Relaxed point defects in OsSrCa6Zn8C16O48 (R-3)

Each is one defect in a periodic cell, named by the atoms that it adds and removes. Nearby atoms may have rearranged, and its site needn't be the most stable one. Unless it was free, the lattice is the bulk crystal's, which may come from another functional.

C in place of one O atom (C17Ca6O47OsSrZn8, charge -2), relaxed in r2SCAN:
80
Lattice="-4.8047 -8.322 0 -9.6094 0 0 -4.8047 -2.774 -10.6128" pbc="T T T"
Ca -11.951 -7.01 -10.61
Ca -9.552 -2.823 -10.598
O -13.685 -4.445 -9.367
O -6.613 -2.586 -9.378
O -8.479 -9.574 -9.274
O -9.108 -6.754 -9.268
O -10.855 -5.359 -9.298
O -8.763 -4.56 -9.257
C -11.972 -9.749 -9.194
C -16.807 -9.629 -9.233
O -11.283 -8.669 -9.162
O -16.097 -8.545 -9.24
C -9.583 -5.56 -9.238
C -14.366 -5.531 -9.156
O -11.402 -2.453 -9.212
O -13.258 -9.69 -9.078
O -13.736 -6.663 -9.12
O -6.02 -5.519 -8.989
Zn -12.055 -4.063 -8.099
Zn -9.582 -8.352 -8.029
Zn -14.417 -8.293 -8.013
Zn -7.144 -4.143 -8.007
O -10.328 -3.789 -7.003
O -10.22 -9.942 -6.843
O -7.971 -8.018 -6.762
O -10.739 -7.012 -6.828
C -7.21 -6.976 -6.767
C -12.014 -6.87 -6.761
O -7.713 -5.796 -6.782
O -5.501 -3.843 -6.76
O -13.131 -2.806 -6.823
C -9.582 -2.764 -6.837
C -4.806 -2.755 -6.824
O -14.888 -9.906 -6.74
O -12.785 -7.903 -6.658
O -15.539 -7.134 -6.677
O -12.533 -5.68 -6.725
O -8.301 -2.95 -6.679
Ca -12.002 -9.688 -5.284
Ca -4.878 -5.591 -5.262
Ca -11.973 -1.384 -5.274
Sr -9.632 -5.378 -5.222
O -11.228 -3.304 -4.235
O -4.399 -1.179 -4.121
C -12.073 -4.234 -3.979
O -3.738 -4.026 -4.027
C -9.661 -8.305 -3.949
O -6.106 -8.151 -3.89
O -10.944 -8.127 -3.919
O -8.86 -7.307 -3.894
O -6.47 -3.111 -3.872
O -9.085 -1.12 -3.937
C -14.428 -8.29 -3.824
O -11.618 -5.423 -3.77
O -6.789 -5.328 -3.844
O -13.708 -7.22 -3.727
C -7.258 -4.128 -3.721
O -8.518 -3.948 -3.547
Zn -4.803 -2.736 -2.701
Zn -7.202 -7.072 -2.51
Zn -12.062 -6.975 -2.495
Zn -9.644 -2.662 -2.258
O -3.151 -2.494 -1.731
O -7.925 -8.561 -1.46
O -5.385 -4.458 -1.481
O -5.905 -1.359 -1.515
C -2.383 -1.381 -1.457
O -10.318 -6.751 -1.445
C -9.594 -5.691 -1.354
C -7.183 -1.389 -1.363
O -8.304 -5.798 -1.287
O -13.102 -5.634 -1.311
C -4.772 -5.59 -1.344
O -10.129 -4.542 -1.272
O -7.783 -2.515 -1.317
O -12.638 -8.589 -1.233
O -5.495 -6.666 -1.2
C -10.68 -1.464 -1.122
Ca -2.368 -3.834 -0.108
Os -9.645 -0.057 -0.057

C in place of one O atom (C17Ca6O47OsSrZn8, charge +1, atomic moments summing to 0.9 μB), loosely relaxed in r2SCAN:
80
Lattice="-4.8047 -8.322 0 -9.6094 0 0 -4.8047 -2.774 -10.6128" pbc="T T T"
Ca -14.444 -11.063 -10.589
Ca -16.846 -7.023 -10.595
Ca -11.992 -6.974 -10.592
O -13.718 -4.43 -9.451
O -6.539 -2.596 -9.458
C -11.912 -9.735 -9.275
O -8.52 -9.674 -9.345
C -14.437 -5.523 -9.266
O -6.099 -5.463 -9.267
C -16.838 -9.774 -9.207
O -13.188 -9.675 -9.179
O -16.114 -8.706 -9.161
O -11.204 -8.682 -9.215
O -9.088 -6.713 -9.225
C -9.616 -5.537 -9.193
O -10.9 -5.411 -9.222
O -8.867 -4.486 -9.209
O -11.467 -2.598 -9.164
O -13.823 -6.641 -9.137
Zn -9.575 -8.339 -7.985
Zn -12.019 -4.171 -7.968
Zn -7.197 -4.167 -8.028
Zn -14.39 -8.324 -7.948
O -7.686 -5.793 -6.867
O -5.519 -3.861 -6.865
O -10.181 -9.954 -6.823
O -7.942 -8.006 -6.758
O -10.738 -7.069 -6.827
C -7.172 -6.965 -6.801
C -12.012 -6.932 -6.787
O -10.368 -3.779 -6.81
O -13.13 -2.876 -6.779
O -8.303 -2.936 -6.751
C -9.587 -2.763 -6.789
C -4.805 -2.786 -6.841
O -14.886 -9.897 -6.718
O -12.77 -7.972 -6.723
O -15.505 -7.105 -6.699
O -12.537 -5.746 -6.733
Sr -9.568 -5.52 -5.29
Ca -4.815 -5.505 -5.293
Ca -11.994 -1.393 -5.294
Ca -7.204 -1.401 -5.317
O -6.754 -5.35 -3.889
O -6.408 -3.141 -3.908
O -4.325 -1.227 -3.913
O -9.031 -1.111 -3.853
C -9.645 -8.37 -3.824
C -14.415 -8.285 -3.795
O -10.933 -8.224 -3.837
O -6.095 -8.216 -3.786
O -8.886 -7.339 -3.806
O -13.716 -7.201 -3.783
O -11.489 -5.304 -3.772
C -12.013 -4.133 -3.785
C -7.22 -4.138 -3.806
O -3.688 -4.007 -3.833
O -11.256 -3.086 -3.828
O -8.483 -3.95 -3.725
Zn -12.008 -6.939 -2.648
Zn -7.239 -6.915 -2.641
Zn -4.816 -2.784 -2.629
Zn -9.637 -2.652 -2.55
O -7.878 -8.535 -1.525
O -10.387 -6.568 -1.383
O -13.123 -5.745 -1.386
O -8.339 -5.675 -1.384
C -9.622 -5.526 -1.401
O -5.37 -4.517 -1.443
O -7.883 -2.513 -1.411
O -5.946 -1.436 -1.428
C -2.445 -1.309 -1.356
C -4.783 -5.655 -1.347
O -10.141 -4.347 -1.348
O -3.056 -2.431 -1.339
C -7.227 -1.43 -1.34
O -12.642 -8.592 -1.166
O -5.526 -6.725 -1.159
C -10.599 -1.222 -1.192
Os -9.646 -0.128 -0.097

C in place of one O atom (C17Ca6O47OsSrZn8, charge -1, atomic moments summing to 0.8 μB), loosely relaxed in r2SCAN:
80
Lattice="-4.8047 -8.322 0 -9.6094 0 0 -4.8047 -2.774 -10.6128" pbc="T T T"
Ca -11.965 -7.012 -10.603
Ca -9.561 -2.79 -10.604
O -13.706 -4.425 -9.383
O -6.622 -2.589 -9.417
O -8.493 -9.62 -9.275
O -10.883 -5.39 -9.261
C -16.816 -9.683 -9.232
C -11.96 -9.738 -9.221
O -11.25 -8.677 -9.168
O -16.102 -8.601 -9.237
O -9.108 -6.746 -9.24
C -9.606 -5.558 -9.213
C -14.398 -5.518 -9.196
O -8.816 -4.538 -9.233
O -11.419 -2.505 -9.212
O -13.245 -9.658 -9.116
O -13.764 -6.641 -9.135
O -6.06 -5.494 -9.098
Zn -12.051 -4.107 -8.061
Zn -9.577 -8.35 -7.999
Zn -14.407 -8.29 -7.999
Zn -7.166 -4.168 -8.012
O -10.346 -3.776 -6.953
O -10.206 -9.951 -6.826
O -14.888 -9.893 -6.765
O -7.942 -8.02 -6.765
O -10.732 -7.031 -6.816
C -7.196 -6.967 -6.784
C -12.007 -6.886 -6.767
O -7.721 -5.795 -6.804
O -5.514 -3.855 -6.786
O -13.133 -2.844 -6.801
C -9.585 -2.754 -6.844
C -4.808 -2.773 -6.822
O -12.777 -7.92 -6.684
O -15.522 -7.1 -6.71
O -12.525 -5.695 -6.728
O -8.302 -2.936 -6.722
Ca -12.012 -9.7 -5.301
Ca -4.84 -5.569 -5.262
Sr -9.627 -5.392 -5.25
Ca -11.961 -1.404 -5.289
O -11.219 -3.262 -4.095
O -4.338 -1.184 -4.034
O -9.094 -1.122 -3.96
C -9.643 -8.322 -3.906
O -10.93 -8.179 -3.894
O -6.115 -8.156 -3.895
O -8.88 -7.293 -3.873
C -12.054 -4.22 -3.9
O -3.722 -4.015 -3.927
O -6.435 -3.108 -3.87
C -14.438 -8.29 -3.841
O -11.602 -5.418 -3.773
O -6.759 -5.322 -3.844
O -13.717 -7.223 -3.739
C -7.23 -4.116 -3.737
O -8.491 -3.926 -3.6
Zn -4.779 -2.727 -2.653
Zn -7.22 -6.992 -2.583
Zn -12.049 -7.009 -2.538
Zn -9.642 -2.644 -2.371
O -3.134 -2.437 -1.561
O -7.888 -8.525 -1.493
O -5.912 -1.381 -1.475
O -10.341 -6.697 -1.432
C -9.615 -5.633 -1.383
O -5.36 -4.474 -1.449
C -7.195 -1.411 -1.354
C -2.389 -1.328 -1.42
O -13.104 -5.69 -1.318
O -8.326 -5.745 -1.329
C -4.771 -5.616 -1.331
O -10.15 -4.475 -1.326
O -7.801 -2.53 -1.338
O -12.645 -8.601 -1.24
O -5.522 -6.678 -1.183
C -10.623 -1.376 -1.195
Ca -2.407 -4.014 -0.062
Os -9.668 -0.077 -0.091
